Relaxed structures: amorphous In53Zn40Ge7 oxide

A learned potential made each cell by melting and quenching, and DFT then relaxed it at 0 K.

A cell of the glass, with its volume free (Ge3In22O56Zn17), relaxed in r2SCAN+rVV10:
98
Lattice="10.8117 0 0 0 10.8117 0 0 0 10.8117" pbc="T T T"
O 6.745 3.014 0.091
O 0.733 9.145 0.052
Zn 7.989 1.54 0.295
O 1.853 6.402 0.318
Ge 10.186 3.787 0.414
O 3.122 10.168 0.545
Zn 5.057 9.904 0.588
Zn 9.88 10.117 0.794
Zn 1.624 1.597 0.96
O 9.424 8.07 1.027
O 1.011 3.613 1.114
In 4.935 2.42 1.367
In 6.964 4.875 1.484
O 6.506 8.875 1.565
O 5.66 0.576 1.717
O 9.044 4.183 1.706
O 8.622 0.603 1.857
O 0.539 0.273 1.978
O 4.719 5.855 1.975
In 2.712 6.74 2.135
O 3.011 2.152 2.245
In 1.98 9.657 2.427
O 3.714 8.445 2.719
O 5.934 3.581 2.809
O 7.636 6.366 2.941
In 5.83 7.458 2.955
In 9.427 7.592 3.04
O 0.878 7.802 3.046
In 7.078 10.529 3.005
Zn 1.703 3.501 3.214
In 9.935 0.904 3.453
Zn 9.493 4.127 3.564
O 2.312 5.339 3.605
O 8.904 9.487 3.712
Zn 4.381 5.039 3.768
O 10.775 2.787 3.856
Zn 3.421 1.288 3.995
O 6.078 9.183 4.244
O 2.587 10.37 4.355
O 9.898 5.95 4.481
O 8.037 1.365 4.565
In 6.426 2.764 4.656
O 4.774 6.835 4.794
O 5.121 1.181 4.95
O 2.481 2.74 4.887
In 4.044 8.886 4.91
In 1.144 6.761 4.997
O 8.163 4.017 5.121
O 10.677 0.365 5.381
O 5.028 4.2 5.399
Zn 9.317 9.758 5.574
Ge 8.576 5.658 5.69
Zn 0.971 1.998 5.753
O 10.595 8.25 5.933
O 7.305 6.796 6.026
O 2.444 8.116 6.023
Zn 6.78 8.775 5.974
Zn 8.934 2.183 6.195
Zn 3.183 3.929 6.208
O 1.845 5.34 6.442
In 1.329 9.873 6.41
In 5.449 5.858 6.617
O 5.063 9.545 6.766
In 4.464 0.834 6.901
O 2.365 0.798 7.005
O 8.161 9.438 7.074
O 10.645 2.688 7.178
O 9.304 5.401 7.252
O 3.978 2.899 7.65
In 0.367 4.753 7.827
Zn 2.458 7.094 7.769
Zn 9.955 8.327 7.8
O 8.284 1.533 7.865
O 6.581 4.616 7.983
O 4.315 6.717 8.094
O 0.163 10.041 8.205
Zn 2.381 2.106 8.509
O 0.695 6.85 8.461
Zn 4.682 8.59 8.484
In 7.232 10.638 8.518
O 5.546 1.026 8.691
In 10.163 1.088 8.749
O 2.803 9.153 8.677
In 5.619 3.103 9.03
In 8.093 5.587 9.005
O 1.526 3.707 9.11
O 8.886 7.552 9.202
O 6.029 9.229 9.7
O 1.505 0.942 9.892
Ge 1.975 9.995 9.945
O 9.981 5.091 10.047
O 8.643 10.65 10.106
In 10.795 7.205 10.394
O 9.778 2.275 10.49
O 4.075 3.314 10.52
In 2.529 4.576 10.612
O 7.011 6.128 10.684
In 7.568 8.178 10.742

A cell of the glass, with its volume free (Ge3In22O56Zn17), relaxed in r2SCAN+rVV10:
98
Lattice="10.8032 0 0 0 10.8032 0 0 0 10.8032" pbc="T T T"
In 2.037 2.025 0.112
O 8.91 2.07 0.205
In 5.025 2.747 0.25
O 0.443 0.713 0.436
O 6.437 4.357 0.446
Zn 5.339 5.953 0.378
In 10.352 7.074 0.418
Zn 1.235 9.792 0.541
Zn 7.44 0.699 0.624
O 3.536 6.295 0.935
O 6.806 7.171 0.889
In 4.544 10.183 0.96
Zn 2.446 4.673 1.16
In 7.977 5.372 1.671
In 10.137 2.149 1.841
O 1.35 3.104 1.806
O 5.63 0.991 1.925
O 4.152 3.534 2.022
O 1.005 8.668 2.068
O 9.26 7.208 2.17
O 8.243 0.013 2.292
In 2.768 7.526 2.444
O 4.648 8.651 2.42
O 2.908 0.104 2.599
O 9.096 3.831 2.592
Zn 6.242 7.653 2.712
Zn 3.983 1.723 2.822
Zn 8.729 9.049 2.848
O 1.168 6.044 2.864
O 6.492 5.709 3.153
O 0.126 1.218 3.604
In 6.883 0.776 3.759
Zn 1.659 2.466 3.778
Zn 10.493 7.214 3.773
In 1.137 10.085 3.784
In 5.061 4.256 3.895
Zn 4.008 9.795 3.926
Zn 9.662 4.485 4.253
O 3.47 5.646 4.289
O 7.365 8.303 4.284
O 10.137 9.085 4.334
Ge 1.755 5.354 4.397
O 2.62 8.532 4.356
O 3.468 2.583 4.494
O 6.191 2.567 4.543
O 0.809 3.943 4.768
Zn 7.291 6.352 4.884
O 5.333 10.63 4.933
Zn 9.664 1.437 5.092
O 9.27 6.208 5.13
O 8.161 0.335 5.381
O 8.978 3.248 5.531
O 1.176 6.58 5.55
O 2.175 0.112 5.58
O 6.077 5.033 5.702
In 8.566 9.187 5.876
In 4.446 1.475 6.019
In 2.922 7.493 6.223
O 4.979 7.505 6.22
Zn 5.532 9.282 6.405
In 7.184 3.383 6.498
O 10.762 1.638 6.698
Zn 10.426 6.473 6.758
Ge 1.538 1.003 6.928
Zn 10.166 3.494 7.054
O 2.784 2.249 7.235
O 10.014 8.359 7.208
O 5.979 1.975 7.297
In 5.396 5.901 7.539
O 7.115 9.223 7.58
O 4.594 10.582 7.605
O 0.289 4.982 7.803
O 3.286 5.672 7.778
O 2.5 8.301 8.062
O 6.998 4.771 8.186
O 8.862 2.688 8.286
In 2.302 3.972 8.297
O 1.282 0.232 8.504
In 6.545 0.362 8.488
Ge 9.798 8.92 8.874
In 3.11 10.112 8.91
O 9.007 10.481 8.986
In 10.149 1.345 9.347
O 5.123 6.963 9.395
O 0.784 2.924 9.45
Zn 10.719 4.652 9.733
In 2.879 7.03 9.687
O 8.811 7.688 9.666
In 7.81 3.657 9.783
In 6.821 8.132 9.781
O 6.548 1.85 9.998
O 0.337 8.659 9.988
O 3.288 3.714 10.204
O 6.26 10.022 10.409
O 3.723 0.91 10.482
O 1.214 5.933 10.54
O 9.207 5.159 10.733
O 3.044 9.03 10.727

A cell of the glass, with its volume free (Ge3In24O59Zn17), relaxed in r2SCAN+rVV10:
103
Lattice="11.0478 0 0 0 11.0478 0 0 0 11.0478" pbc="T T T"
In 3.783 3.071 0.108
O 10.593 6.392 0.104
O 7.389 5.639 0.191
O 5.5 7.513 0.171
O 5.913 10.739 0.418
Zn 10.673 8.385 0.464
In 1.99 0.076 0.551
O 8.675 8.537 0.714
Zn 9.86 1.929 0.771
In 9.225 5.138 0.864
Zn 7.011 2.506 1.03
O 2.113 4.065 1.164
O 5.424 3.585 1.283
Zn 5.788 5.594 1.31
Ge 2.353 5.802 1.274
O 3.46 9.75 1.345
O 0.625 1.525 1.485
O 3.373 1.474 1.522
O 0.75 9.649 1.522
O 9.074 0.349 1.615
O 8.743 3.285 1.701
O 3.931 6.025 2.011
O 1.338 6.807 2.319
In 4.958 11.044 2.301
Zn 8.239 8.571 2.594
O 6.502 1.47 2.705
In 2.343 8.632 2.716
In 10.944 0.063 2.892
In 1.9 2.717 2.858
O 9.267 5.717 2.924
O 6.575 9.664 2.925
O 6.094 5.147 3.334
In 5.491 3.119 3.467
Zn 0.104 5.985 3.536
In 7.974 0.243 3.632
In 9.48 3.579 3.639
O 9.575 9.774 3.63
O 0.449 4.026 3.759
O 9.637 1.543 4.133
O 3.536 3.479 4.059
O 3.876 8.047 4.08
O 1.355 1.084 4.18
In 4.188 5.903 4.181
O 4.387 10.843 4.397
In 7.633 5.952 4.486
O 8.034 7.925 4.463
O 1.278 9.223 4.459
In 5.812 8.87 4.739
In 10.007 8.591 5.249
O 2.471 5.888 5.292
O 10.988 6.797 5.289
O 6.13 2.525 5.371
O 8.648 4.415 5.392
O 5.8 6.71 5.478
Zn 2.21 7.745 5.53
O 7.286 10.588 5.499
In 2.441 10.76 5.465
In 11.005 1.735 5.846
Zn 3.159 2.953 5.92
In 5.546 0.657 6.118
Zn 7.75 2.91 6.271
In 0.748 5.167 6.357
O 1.29 3.192 6.526
O 3.552 1.115 6.721
O 0.824 0.141 6.812
O 5.426 9.47 6.811
O 9.287 1.938 6.946
O 2.617 9.068 6.92
O 9.671 9.23 7.137
O 4.205 4.004 7.229
Zn 5.968 6.764 7.335
In 7.897 10.174 7.6
O 6.706 0.857 7.932
Ge 4.088 9.032 7.878
Zn 8.651 5.213 8.022
O 10.487 5.448 8.009
O 2.068 5.831 8.043
O 7.45 3.702 8.144
O 7.544 6.72 8.308
O 4.468 7.395 8.367
In 0.077 10.202 8.445
Zn 5.632 3.363 8.531
Ge 3.13 4.538 8.508
Zn 3.107 1.005 8.606
In 8.638 2.039 8.902
O 9.395 0.029 9.289
O 4.007 10.128 9.262
O 2.295 3.279 9.424
In 0.589 6.563 9.37
O 7.152 9.405 9.421
O 4.592 1.993 9.526
O 1.466 0.62 9.649
Zn 0.647 2.459 9.639
Zn 5.841 0.532 9.684
O 0.408 8.612 9.69
O 4.423 4.776 9.754
Zn 4.177 6.69 10.14
O 10.035 3.018 10.208
In 7.388 7.487 10.249
O 7.479 1.571 10.535
O 2.346 6.55 10.739
Zn 4.793 9.257 10.969
In 8.093 10.535 11.021

A cell of the glass, with its volume free (Ge3In22O56Zn17), relaxed in r2SCAN+rVV10:
98
Lattice="10.6746 0 0 0 10.6746 0 0 0 10.6746" pbc="T T T"
O 6.798 6.452 0.007
In 2.385 8.606 0.308
O 2.414 4.769 0.532
O 8.519 10.66 0.559
Ge 4.877 10.623 0.731
O 7.513 3.27 0.801
O 9.606 7.594 0.819
O 10.074 4.45 0.993
In 3.497 2.893 1.25
In 5.751 7.807 1.227
O 0.918 9.861 1.245
Zn 0.303 6.063 1.361
O 3.503 0.778 1.608
O 4.041 8.985 1.616
Zn 6.214 4.557 1.727
O 1.761 7.226 1.705
Zn 3.133 5.919 2.045
O 1.496 2.636 2.092
O 5.917 0.082 2.249
Zn 1.562 0.701 2.234
Zn 8.822 3.329 2.267
O 5.04 6.134 2.298
Zn 8.604 6.962 2.388
In 7.939 10.183 2.514
O 7.136 8.131 2.75
O 4.908 3.264 2.778
Zn 0.54 8.433 2.815
O 7.835 5.176 2.915
O 8.017 1.618 3.13
O 10.336 6.581 3.399
O 9.668 9.435 3.418
In 3.615 9.597 3.595
In 5.917 1.632 3.706
O 2.513 5.311 3.823
O 9.934 3.263 3.949
In 1.321 3.548 4.018
Zn 6.073 6.731 4.06
O 2.058 0.426 4.156
O 1.941 8.464 4.243
Zn 4.18 4.361 4.391
In 9.285 5.205 4.497
O 4.911 8.275 4.658
O 4.801 0.183 4.905
O 7.362 10.365 4.943
In 8.788 1.714 5.066
O 5.633 5.221 5.135
O 2.939 3.079 5.279
In 1.639 6.701 5.312
In 9.056 8.997 5.354
Zn 1.062 9.879 5.435
Ge 6.048 9.306 5.543
O 6.68 2.376 5.568
O 7.319 7.897 5.715
O 0.612 4.887 5.794
In 3.147 1.1 5.919
O 10.001 0.149 5.955
O 0.023 8.004 6.195
O 8.382 5.398 6.298
In 6.566 4.296 6.685
O 9.211 2.728 6.815
O 2.468 9.895 6.95
Zn 2.154 3.637 7.136
O 2.534 7.047 7.233
Zn 6.326 1.357 7.265
O 1.412 1.808 7.296
O 5.667 9.368 7.308
Zn 7.792 6.986 7.425
In 9.972 4.518 7.465
O 4.328 1.341 7.649
In 9.964 1.14 7.919
Zn 0.771 8.416 7.9
In 3.862 8.517 7.907
O 6.119 6.043 7.96
O 3.659 4.46 8.051
O 7.782 0.546 8.342
O 6.562 3.073 8.378
In 2.342 0.585 8.74
O 0.942 4.401 8.701
O 8.54 8.351 8.686
O 8.813 5.427 8.898
Zn 7.001 9.506 8.89
O 0.358 10.236 8.892
In 4.566 2.883 9.072
In 2.416 5.831 9.14
Ge 5.523 5.833 9.582
O 1.191 7.58 9.584
O 9.719 2.362 9.725
O 4.179 7.049 9.7
O 3.482 9.814 9.684
O 2.6 2.242 10.044
Zn 8.609 6.929 10.018
In 7.569 1.585 10.204
Zn 8.66 4.159 10.239
O 5.419 1.427 10.495
O 5.09 4.401 10.534
In 10.005 9.451 10.526
In 0.812 3.309 10.583
O 5.992 9.418 10.555

A cell of the glass, with its volume free (Ge3In22O56Zn17), relaxed in r2SCAN+rVV10:
98
Lattice="10.7754 0 0 0 10.7754 0 0 0 10.7754" pbc="T T T"
In 0.783 7.333 0.307
O 0.887 2.611 0.431
Zn 9.345 9.023 0.385
O 9.137 0.998 0.606
O 4.814 5.897 0.642
O 2.671 0.191 0.817
O 2.012 5.445 0.832
In 6.109 7.515 0.79
Zn 0.394 0.714 0.915
O 0.385 9.514 1.034
O 9.655 7.063 1.158
O 3.852 2.757 1.44
O 6.364 0.831 1.847
In 5.904 3.066 1.822
O 8.144 9.591 1.788
In 8.539 5.452 1.898
Ge 8.149 0.572 1.997
In 1.351 3.862 1.966
In 3.368 6.654 1.97
O 4.683 8.313 2.324
O 7.715 3.684 2.542
O 1.539 7.511 2.535
O 7.048 6.885 2.575
In 1.831 9.621 2.613
Zn 2.934 1.546 2.755
O 10.361 4.53 2.798
Zn 5.347 10.138 2.77
O 0.953 0.813 2.877
In 8.377 8.341 3.407
O 8.775 1.152 3.494
Zn 0.39 6.217 3.523
O 3.621 10.667 3.471
O 2.317 3.248 3.685
Zn 9.211 3.148 3.769
O 4.013 5.92 3.835
O 5.378 2.729 3.921
O 6.548 9.307 4.145
Zn 4.073 4.053 4.165
O 9.384 6.723 4.163
In 5.457 7.437 4.198
In 10.565 0.288 4.624
O 1.343 9.527 4.806
O 9.255 9.453 4.972
O 10.565 2.303 5.13
O 1.13 6.193 5.314
Zn 0.224 8.052 5.42
In 6.566 2.704 5.549
O 8.331 3.951 5.508
In 3.437 10.237 5.496
Zn 2.998 6.255 5.638
O 3.882 8.145 5.608
In 1.621 3.165 5.693
O 6.583 6.613 5.694
In 7.302 10.149 5.901
O 3.383 4.239 6.018
In 8.564 6.021 5.975
O 5.297 0.194 6.214
O 2.294 1.145 6.334
O 7.92 1.308 6.274
In 9.409 2.663 6.859
O 10.053 7.258 6.957
O 10.586 10.708 7.083
O 0.39 3.946 7.227
O 5.871 2.966 7.534
Zn 0.743 6.002 7.486
Zn 6.076 6.667 7.534
Zn 3.477 8.125 7.555
O 7.76 9.02 7.594
Ge 1.41 0.355 7.685
Zn 4.126 3.922 7.726
O 2.629 6.448 7.829
Zn 9.739 9.066 7.796
Zn 5.425 1.089 7.894
O 7.864 5.693 7.968
O 2.451 9.739 8.093
O 5.283 8.323 8.275
O 5.15 5.354 8.643
O 9.083 2.984 8.885
O 1.224 1.42 9.036
Ge 6.633 9.219 9.047
O 6.944 0.237 9.101
O 2.78 3.787 9.208
In 6.871 4.203 9.203
In 0.456 3.557 9.327
O 4.234 0.839 9.392
O 0.17 5.648 9.494
In 9.015 6.555 9.515
O 10.202 8.354 9.537
Zn 8.193 1.611 9.838
In 3.384 5.778 9.791
O 7.55 8.116 10.124
In 3.378 9.698 10.105
In 2.913 2.067 10.43
O 2.777 7.764 10.537
O 6.496 2.615 10.553
O 5.452 9.447 10.622
Zn 5.731 0.719 10.696
O 7.752 5.364 10.719

A cell of the glass, with its volume free (Ge3In22O56Zn17), relaxed in r2SCAN+rVV10:
98
Lattice="10.6438 0 0 0 10.6438 0 0 0 10.6438" pbc="T T T"
O 6.076 7.186 0.047
In 4.138 3.129 0.085
O 0.008 2.377 0.33
O 8.519 5.012 0.261
O 4.334 1.201 0.715
O 2.203 3.818 0.652
Zn 0.464 8.085 0.716
In 8.727 2.968 0.751
In 6.422 5.278 0.779
O 6.573 10.03 0.774
In 2.868 5.858 0.979
O 9.16 7.851 1.027
Zn 2.69 0.058 1.142
O 6.913 2.678 1.643
O 4.559 4.588 1.645
O 0.869 6.248 1.582
In 5.291 8.496 1.613
O 9.684 0.212 1.809
O 1.325 9.265 2.034
In 1.021 3.005 2.116
In 9.333 6.006 2.114
In 5.897 0.862 2.219
O 3.765 7.229 2.208
Zn 8.396 9.331 2.24
O 9.757 3.742 2.599
O 1.737 1.176 2.684
O 7.304 5.565 2.704
O 4.137 10.074 2.688
O 6.897 8.347 2.925
Ge 0.401 10.528 3.101
Zn 6.915 3.756 3.221
Zn 2.833 8.633 3.227
Zn 4.187 4.015 3.48
Zn 1.382 5.992 3.453
O 4.885 2.206 3.675
O 7.299 0.51 3.846
O 2.072 4.135 3.819
O 9.859 9.203 3.795
Zn 3.421 0.739 4.094
O 10.204 6.369 4.055
Zn 6.571 6.912 4.093
Zn 9.392 2.76 4.257
O 10.306 1.083 4.526
O 1.73 10.014 4.525
O 2.33 7.246 4.583
O 5.12 5.212 4.697
O 7.627 3.32 4.918
In 0.503 8.147 5.14
In 8.7 10.302 5.2
In 6.276 1.588 5.317
Ge 1.646 3.775 5.568
O 5.476 7.94 5.592
O 4.606 0.374 5.732
O 10.491 3.788 5.743
Zn 9.526 5.659 5.746
O 2.393 2.195 5.788
O 7.676 6.352 5.756
In 3.887 6.485 5.858
In 1.182 0.5 6.327
In 6.502 4.648 6.278
O 2.408 4.999 6.54
O 10.449 9.644 6.532
O 7.946 8.93 6.614
O 7.987 1.088 6.7
Zn 4.346 9.313 6.69
O 0.021 6.881 6.804
O 5.533 2.899 6.863
Ge 6.784 7.564 6.973
In 3.919 1.571 7.414
In 9.354 2.572 7.417
O 5.637 6.159 7.518
O 3.138 7.658 7.457
O 2.783 10.409 7.535
O 8.039 4.118 7.727
O 0.407 1.66 7.964
In 9.731 8.385 8.036
O 5.856 8.773 8.097
Zn 7.275 10.33 8.064
In 1.567 6.275 8.213
O 8.106 7.088 8.519
O 5.69 0.841 8.586
In 6.673 2.674 8.714
O 0.175 4.73 8.749
O 3.18 2.759 8.894
Zn 8.957 5.378 9.011
In 4.609 7.311 9.095
Zn 2.237 9.431 9.141
O 8.737 9.74 9.344
In 1.234 3.053 9.415
O 0.773 8.013 9.378
O 8.496 1.972 9.498
O 3.136 5.923 9.615
O 5.78 4.059 9.872
Zn 5.123 10.476 10.086
O 1.459 0.167 10.256
In 10.063 0.399 10.328
Zn 7.764 8.189 10.292
O 3.866 9.004 10.291
